Relaxed structures from a DFT study of NH adsorbed on hydroxylated monoclinic HfO2(-111), with 2.3 terminal OH and 2.3 bridging OH per nm²

They can include metastable forms and reference structures, such as a clean host or a free molecule. Learned potentials proposed many of the starting structures, and made any amorphous part.

A slab (H13Hf36NO78), relaxed in r2SCAN+rVV10 with the first 45 atoms held:
128
Lattice="11.8704 0 0 -4.9449 11.0328 0 0 0 28" pbc="T T F"
H 5.751 0.775 5.004
H 0.148 4.439 5
H 6.411 8.122 5.001
O 6.536 0.742 5.556
O 0.933 4.409 5.553
O 7.196 8.091 5.554
H 7.313 2.317 5.789
H 1.708 5.995 5.787
H -3.897 9.674 5.787
O 7.827 3.063 6.194
O 2.221 6.74 6.193
O -3.384 10.418 6.194
O 10.59 0.437 6.717
O 4.985 4.115 6.717
O -0.62 7.793 6.717
O 4.18 0.523 6.891
O -1.425 4.201 6.891
O 4.84 7.878 6.891
O 1.743 1.992 7.309
Hf 9.5 2.307 7.263
O 8.008 5.67 7.308
Hf 3.895 5.984 7.263
O 2.403 9.348 7.307
Hf -1.71 9.662 7.263
Hf 6.26 0.164 7.485
O 8.253 0.694 7.528
Hf 3.756 2.563 7.468
Hf 0.655 3.841 7.484
O 2.648 4.372 7.528
Hf -1.849 6.241 7.467
Hf 6.92 7.519 7.484
O -2.957 8.05 7.527
Hf 4.416 9.918 7.467
Hf 0.508 0.409 7.787
Hf 6.774 4.087 7.787
Hf 1.168 7.764 7.787
O 5.817 2.115 8.188
O 0.213 5.793 8.187
O 6.478 9.47 8.187
O -0.555 2.245 8.378
O 5.71 5.923 8.378
O 0.104 9.6 8.378
O 8.502 3.201 8.729
O 2.897 6.879 8.728
O -2.708 10.556 8.728
O 3.696 2.755 9.432
O -1.912 6.445 9.439
O 4.361 10.122 9.435
O 6.61 0.146 9.788
O 1.005 3.82 9.782
O 7.277 7.501 9.791
O 0.204 0.295 9.94
O 6.476 3.982 9.938
O 0.866 7.656 9.938
Hf 5.491 1.973 10.293
Hf -0.119 5.653 10.285
Hf 6.16 9.331 10.3
Hf -0.266 2.268 10.545
Hf 5.999 5.957 10.54
O -1.375 4.085 10.627
O 4.885 7.771 10.618
Hf 0.388 9.629 10.561
O 4.23 0.411 10.65
O 9.625 1.681 10.674
O 4.018 5.364 10.67
Hf 2.905 7.179 10.746
O -1.587 9.026 10.668
Hf 8.514 3.498 10.752
Hf -2.702 10.831 10.766
Hf 8.361 0.117 10.981
Hf 2.753 3.8 10.969
Hf -2.859 7.484 11.016
O 1.775 1.783 11.36
O 8.04 5.477 11.373
O 2.431 9.155 11.357
O 7.237 1.953 11.499
O 1.627 5.636 11.491
O -3.978 9.301 11.517
O 4.556 3.025 11.828
O -1.054 6.669 11.845
O 5.21 10.359 11.851
O -0.284 2.488 12.582
O 5.986 6.222 12.568
O 0.348 9.819 12.595
O 8.813 3.51 12.919
O 3.187 7.2 12.918
O -2.392 10.848 12.931
O 2.415 3.675 13.051
O -3.138 7.356 13.133
O 3.079 11.018 13.082
Hf 1.483 1.666 13.509
Hf 7.733 5.366 13.52
Hf 2.106 9.032 13.505
O 5.608 1.442 13.735
O -0.011 5.027 13.703
Hf 7.6 1.934 13.797
Hf 4.499 3.265 13.782
Hf 1.998 5.598 13.784
Hf -1.08 6.771 13.801
O 6.265 8.752 13.762
Hf 5.147 10.556 13.809
Hf -1.262 3.413 14.041
O 6.52 3.784 13.983
Hf 5.006 7.151 14.026
O 0.891 7.417 14.024
Hf -3.631 9.301 13.977
Hf -0.582 10.934 14.034
O 0.241 0.09 14.053
O 9.664 1.553 14.423
O 4.041 5.258 14.4
O 3.276 1.757 14.528
O -1.515 8.825 14.539
O -2.332 5.288 14.59
O 3.918 9.017 14.562
O 0.433 2.702 15.097
O 6.631 6.326 15.081
O 1.095 10.089 15.07
N -1.935 9.956 15.398
H 0.945 3.463 15.484
H 7.138 7.094 15.518
H 1.611 10.818 15.5
O 7.307 1.37 15.732
O 1.681 5.001 15.711
O 7.788 8.431 15.797
H 8.098 1.33 16.276
H 2.461 4.963 16.27
H -1.777 9.66 16.357
H -3.498 8.476 16.553

A slab (H13Hf36NO78), relaxed in r2SCAN+rVV10 with the first 45 atoms held:
128
Lattice="11.8704 0 0 -4.9449 11.0328 0 0 0 28" pbc="T T F"
H 5.751 0.775 5.004
H 0.148 4.439 5
H 6.411 8.122 5.001
O 6.536 0.742 5.556
O 0.933 4.409 5.553
O 7.196 8.091 5.554
H 7.313 2.317 5.789
H 1.708 5.995 5.787
H -3.897 9.674 5.787
O 7.827 3.063 6.194
O 2.221 6.74 6.193
O -3.384 10.418 6.194
O 10.59 0.437 6.717
O 4.985 4.115 6.717
O -0.62 7.793 6.717
O 4.18 0.523 6.891
O -1.425 4.201 6.891
O 4.84 7.878 6.891
O 1.743 1.992 7.309
Hf 9.5 2.307 7.263
O 8.008 5.67 7.308
Hf 3.895 5.984 7.263
O 2.403 9.348 7.307
Hf -1.71 9.662 7.263
Hf 6.26 0.164 7.485
O 8.253 0.694 7.528
Hf 3.756 2.563 7.468
Hf 0.655 3.841 7.484
O 2.648 4.372 7.528
Hf -1.849 6.241 7.467
Hf 6.92 7.519 7.484
O -2.957 8.05 7.527
Hf 4.416 9.918 7.467
Hf 0.508 0.409 7.787
Hf 6.774 4.087 7.787
Hf 1.168 7.764 7.787
O 5.817 2.115 8.188
O 0.213 5.793 8.187
O 6.478 9.47 8.187
O -0.555 2.245 8.378
O 5.71 5.923 8.378
O 0.104 9.6 8.378
O 8.502 3.201 8.729
O 2.897 6.879 8.728
O -2.708 10.556 8.728
O 3.696 2.754 9.432
O -1.913 6.445 9.439
O 4.359 10.121 9.435
O 6.609 0.146 9.789
O 1.004 3.82 9.783
O 7.276 7.501 9.792
O 0.203 0.295 9.94
O 6.476 3.982 9.938
O 0.865 7.656 9.938
Hf 5.49 1.973 10.293
Hf -0.12 5.653 10.285
Hf 6.159 9.331 10.3
Hf -0.267 2.268 10.545
Hf 5.997 5.956 10.541
O -1.376 4.084 10.627
O 4.884 7.771 10.619
Hf 0.387 9.629 10.562
O 4.229 0.411 10.651
O 9.624 1.68 10.674
O 4.017 5.364 10.67
Hf 2.904 7.178 10.746
O -1.588 9.026 10.667
Hf 8.513 3.497 10.752
Hf -2.703 10.831 10.766
Hf 8.359 0.117 10.981
Hf 2.752 3.8 10.97
Hf -2.861 7.484 11.017
O 1.774 1.783 11.361
O 8.039 5.476 11.373
O 2.43 9.154 11.357
O 7.236 1.953 11.499
O 1.626 5.636 11.491
O -3.979 9.301 11.516
O 4.555 3.026 11.828
O -1.057 6.668 11.845
O 5.209 10.361 11.85
O -0.285 2.487 12.582
O 5.983 6.218 12.568
O 0.346 9.818 12.596
O 8.811 3.509 12.919
O 3.185 7.2 12.919
O -2.395 10.847 12.931
O 2.414 3.675 13.052
O -3.141 7.354 13.134
O 3.078 11.017 13.082
Hf 1.482 1.665 13.509
Hf 7.731 5.365 13.519
Hf 2.104 9.031 13.506
O 5.606 1.441 13.736
O -0.012 5.027 13.704
Hf 7.598 1.933 13.798
Hf 4.498 3.265 13.783
Hf 1.996 5.598 13.786
Hf -1.082 6.771 13.801
O 6.262 8.752 13.754
Hf 5.145 10.556 13.808
Hf -1.264 3.413 14.041
O 6.519 3.783 13.986
Hf 5.005 7.151 14.026
O 0.889 7.417 14.025
Hf -3.634 9.301 13.976
Hf -0.584 10.934 14.035
O 0.238 0.09 14.054
O 9.663 1.553 14.423
O 4.04 5.258 14.4
O 3.274 1.756 14.528
O -1.523 8.822 14.541
O -2.334 5.287 14.59
O 3.917 9.017 14.563
O 0.431 2.701 15.097
O 6.631 6.328 15.081
O 1.091 10.088 15.071
N -1.938 9.954 15.399
H 0.943 3.461 15.486
H 7.136 7.096 15.519
H 1.606 10.816 15.502
O 7.306 1.365 15.733
O 1.678 5.006 15.713
O 7.768 8.444 15.799
H 8.098 1.322 16.275
H 2.458 4.969 16.273
H -1.78 9.658 16.358
H -3.537 8.506 16.568

A slab (H13Hf36NO78), relaxed in r2SCAN+rVV10 with the first 45 atoms held:
128
Lattice="11.8704 0 0 -4.9449 11.0328 0 0 0 28" pbc="T T F"
H 5.751 0.775 5.004
H 0.148 4.439 5
H 6.411 8.122 5.001
O 6.536 0.742 5.556
O 0.933 4.409 5.553
O 7.196 8.091 5.554
H 7.313 2.317 5.789
H 1.708 5.995 5.787
H -3.897 9.674 5.787
O 7.827 3.063 6.194
O 2.221 6.74 6.193
O -3.384 10.418 6.194
O 10.59 0.437 6.717
O 4.985 4.115 6.717
O -0.62 7.793 6.717
O 4.18 0.523 6.891
O -1.425 4.201 6.891
O 4.84 7.878 6.891
O 1.743 1.992 7.309
Hf 9.5 2.307 7.263
O 8.008 5.67 7.308
Hf 3.895 5.984 7.263
O 2.403 9.348 7.307
Hf -1.71 9.662 7.263
Hf 6.26 0.164 7.485
O 8.253 0.694 7.528
Hf 3.756 2.563 7.468
Hf 0.655 3.841 7.484
O 2.648 4.372 7.528
Hf -1.849 6.241 7.467
Hf 6.92 7.519 7.484
O -2.957 8.05 7.527
Hf 4.416 9.918 7.467
Hf 0.508 0.409 7.787
Hf 6.774 4.087 7.787
Hf 1.168 7.764 7.787
O 5.817 2.115 8.188
O 0.213 5.793 8.187
O 6.478 9.47 8.187
O -0.555 2.245 8.378
O 5.71 5.923 8.378
O 0.104 9.6 8.378
O 8.502 3.201 8.729
O 2.897 6.879 8.728
O -2.708 10.556 8.728
O 3.697 2.761 9.433
O -1.916 6.443 9.437
O 4.357 10.114 9.434
O 6.607 0.144 9.783
O 1.006 3.819 9.79
O 7.282 7.501 9.799
O 0.207 0.292 9.942
O 6.477 3.984 9.94
O 0.869 7.658 9.935
Hf 5.49 1.978 10.293
Hf -0.129 5.665 10.31
Hf 6.157 9.326 10.298
Hf -0.268 2.273 10.543
Hf 6.004 5.96 10.547
Hf 0.389 9.628 10.548
O 4.224 0.417 10.639
O -1.379 4.083 10.623
O 4.885 7.769 10.618
O 9.622 1.679 10.665
O 4.021 5.362 10.669
Hf 2.906 7.173 10.747
O -1.586 9.039 10.672
Hf 8.513 3.497 10.753
Hf -2.7 10.838 10.754
Hf 8.36 0.119 10.975
Hf 2.753 3.801 10.972
Hf -2.822 7.462 11.028
O 1.776 1.784 11.362
O 8.041 5.475 11.385
O 2.422 9.15 11.362
O 7.232 1.948 11.495
O 1.635 5.629 11.5
O -3.974 9.294 11.522
O 4.555 3.026 11.838
O -1.047 6.684 11.846
O 5.201 10.367 11.843
O -0.287 2.499 12.578
O 5.982 6.21 12.58
O 0.359 9.88 12.585
O 8.802 3.488 12.906
O 3.208 7.199 12.913
O -2.402 10.86 12.943
O 2.42 3.661 13.068
O 3.075 11.019 13.079
O -3.12 7.339 13.162
Hf 1.468 1.677 13.505
Hf 7.731 5.356 13.53
Hf 2.107 9.023 13.501
O 5.608 1.433 13.704
O -0.006 5.015 13.743
O 6.214 8.755 13.709
Hf 7.597 1.934 13.795
Hf 4.493 3.252 13.795
Hf 1.995 5.6 13.785
Hf -3.696 9.298 13.829
Hf 5.117 10.563 13.806
Hf -1.095 6.74 13.91
O 0.215 0.102 14.008
O 6.51 3.783 14.012
Hf 5 7.143 14.038
O 0.908 7.424 13.95
Hf -0.574 10.93 14.006
Hf -1.274 3.406 14.053
O 9.649 1.551 14.433
O 4.049 5.249 14.404
O 3.276 1.707 14.554
O 9.514 5.206 14.596
O 3.896 9.019 14.576
O -1.598 9.131 14.591
O 0.433 2.692 15.1
O 6.678 6.406 15.089
O 1.039 10.08 15.094
H 0.936 3.454 15.493
H 7.192 7.188 15.473
H 1.57 10.812 15.511
N -1.363 8.073 15.603
O 7.274 1.333 15.716
O 1.686 5.024 15.715
O 7.934 8.627 15.698
H -3.059 8.385 16.09
H -0.526 8.399 16.086
H 8.038 1.306 16.297
H 2.455 4.999 16.29

A slab (H13Hf36NO78), relaxed in r2SCAN+rVV10 with the first 45 atoms held:
128
Lattice="11.8704 0 0 -4.9449 11.0328 0 0 0 28" pbc="T T F"
H 5.751 0.775 5.004
H 0.148 4.439 5
H 6.411 8.122 5.001
O 6.536 0.742 5.556
O 0.933 4.409 5.553
O 7.196 8.091 5.554
H 7.313 2.317 5.789
H 1.708 5.995 5.787
H -3.897 9.674 5.787
O 7.827 3.063 6.194
O 2.221 6.74 6.193
O -3.384 10.418 6.194
O 10.59 0.437 6.717
O 4.985 4.115 6.717
O -0.62 7.793 6.717
O 4.18 0.523 6.891
O -1.425 4.201 6.891
O 4.84 7.878 6.891
O 1.743 1.992 7.309
Hf 9.5 2.307 7.263
O 8.008 5.67 7.308
Hf 3.895 5.984 7.263
O 2.403 9.348 7.307
Hf -1.71 9.662 7.263
Hf 6.26 0.164 7.485
O 8.253 0.694 7.528
Hf 3.756 2.563 7.468
Hf 0.655 3.841 7.484
O 2.648 4.372 7.528
Hf -1.849 6.241 7.467
Hf 6.92 7.519 7.484
O -2.957 8.05 7.527
Hf 4.416 9.918 7.467
Hf 0.508 0.409 7.787
Hf 6.774 4.087 7.787
Hf 1.168 7.764 7.787
O 5.817 2.115 8.188
O 0.213 5.793 8.187
O 6.478 9.47 8.187
O -0.555 2.245 8.378
O 5.71 5.923 8.378
O 0.104 9.6 8.378
O 8.502 3.201 8.729
O 2.897 6.879 8.728
O -2.708 10.556 8.728
O 3.691 2.753 9.433
O -1.913 6.438 9.435
O 4.365 10.124 9.433
O 6.616 0.148 9.781
O 0.995 3.821 9.786
O 7.276 7.512 9.796
O 0.201 0.301 9.941
O 6.475 3.976 9.938
O 0.86 7.652 9.934
Hf 5.484 1.977 10.292
Hf -0.12 5.651 10.293
Hf 6.156 9.338 10.299
Hf 5.996 5.954 10.544
Hf 0.391 9.626 10.547
O 4.237 0.409 10.616
Hf -0.265 2.27 10.564
O 4.892 7.768 10.622
O 9.614 1.68 10.689
O -1.383 4.083 10.655
O 4.02 5.357 10.664
Hf 2.908 7.167 10.741
O -1.586 9.041 10.679
Hf 8.505 3.487 10.759
Hf -2.691 10.876 10.766
Hf 8.35 0.112 10.981
Hf 2.746 3.793 10.979
Hf -2.848 7.486 10.987
O 2.448 9.143 11.333
O 1.758 1.804 11.37
O 8.036 5.47 11.358
O 7.207 1.939 11.531
O 1.625 5.636 11.488
O -3.963 9.332 11.52
O 4.566 3.026 11.838
O -1.062 6.682 11.84
O 5.188 10.353 11.845
O -0.281 2.487 12.612
O 5.969 6.181 12.58
O 0.392 9.816 12.581
O 8.762 3.506 12.931
O 3.198 7.19 12.912
O -2.341 10.944 12.925
O 2.428 3.687 13.048
O -3.19 7.34 13.082
O 3.041 10.997 13.082
Hf 7.739 5.368 13.501
Hf 2.147 8.998 13.485
Hf 1.45 1.679 13.601
O -0.026 5.038 13.715
O 6.265 8.743 13.723
Hf 7.529 1.894 13.812
Hf 4.526 3.313 13.794
Hf 1.967 5.595 13.8
Hf -1.116 6.854 13.799
Hf -3.625 9.312 13.812
Hf 5.136 10.562 13.802
O 5.424 1.409 13.879
O 0.201 0.081 13.97
Hf -1.295 3.449 14.03
O 6.508 3.773 14.02
Hf 5.009 7.154 14.035
O 0.893 7.424 14.001
Hf -0.581 10.661 14.129
O 9.603 1.554 14.398
O 4.045 5.283 14.438
O -1.562 8.852 14.43
O -2.352 5.328 14.571
O 3.935 9.003 14.566
O 3.066 2.191 14.851
O 6.686 6.396 15.092
O 1.146 9.993 15.111
O 0.327 2.712 15.152
N 2.928 0.831 15.361
H 0.857 3.467 15.53
H 7.196 7.15 15.492
H 1.636 10.763 15.514
O 7.283 1.279 15.735
O 1.659 4.992 15.718
O 7.94 8.716 15.732
H 2.622 0.946 16.322
H 8.092 1.24 16.253
H 2.453 4.923 16.255
H -3.139 8.66 16.274
